Relaxed crystal structures

Pb2P2Se6 (P21/c), relaxed in HSE06+D3:
{"group": "P2_1/n", "cell": {"a": 9.585, "b": 7.605, "c": 6.782, "beta": 91.31}, "sites": [["Pb", "4e", 0.249, 0.39, 0.9601], ["P", "4e", 0.064, 0.3927, 0.4392], ["Se", "4e", 0.269, 0.5056, 0.3925], ["Se", "4e", 0.9578, 0.2976, 0.1712], ["Se", "4e", 0.0532, 0.1921, 0.6668]]}

Ir2Se3 (Pbcn), no spin, relaxed in HSE06+D3:
{"group": "Pbcn", "cell": {"a": 8.781, "b": 6.248, "c": 6.381}, "sites": [["Ir", "8d", 0.1084, 0.251, 0.0308], ["Se", "8d", 0.15, 0.3905, 0.3909], ["Se", "4c", 0, 0.9565, 0.25]]}

Ir3PSe4 (Cc), relaxed in HSE06+D3:
{"group": "Cc", "cell": {"a": 14.898, "b": 6.057, "c": 6.06, "beta": 95.01}, "sites": [["Ir", "4a", 0.0684, 0.2452, 0.9775], ["Ir", "4a", 0.9343, 0.2495, 0.529], ["Ir", "4a", 0.2425, 0.2291, 0.4857], ["Se", "4a", 0.0964, 0.3813, 0.6116], ["Se", "4a", 0.8954, 0.3836, 0.8907], ["Se", "4a", 0.0004, 0.9499, 0.7527], ["P", "4a", 0.2046, 0.1252, 0.1081], ["Se", "4a", 0.2858, 0.3659, 0.894]]}

IrPSe (Pbca), relaxed in HSE06+D3:
{"group": "Pbca", "cell": {"a": 11.633, "b": 5.743, "c": 5.746}, "sites": [["Ir", "8c", 0.8644, 0.9869, 0.8204], ["Se", "8c", 0.9269, 0.3841, 0.7098], ["P", "8c", 0.8145, 0.6172, 0.9413]]}

IrPSe (R3), relaxed in HSE06+D3:
{"group": "R3", "cell": {"a": 8.116, "c": 9.94}, "sites": [["Ir", "3a", 0, 0, 0.987], ["Ir", "9b", 0.1847, 0.8409, 0.3301], ["P", "3a", 0, 0, 0.6177], ["Se", "3a", 0, 0, 0.3871], ["P", "9b", 0.575, 0.6564, 0.5347], ["Se", "9b", 0.4223, 0.3493, 0.4588]]}
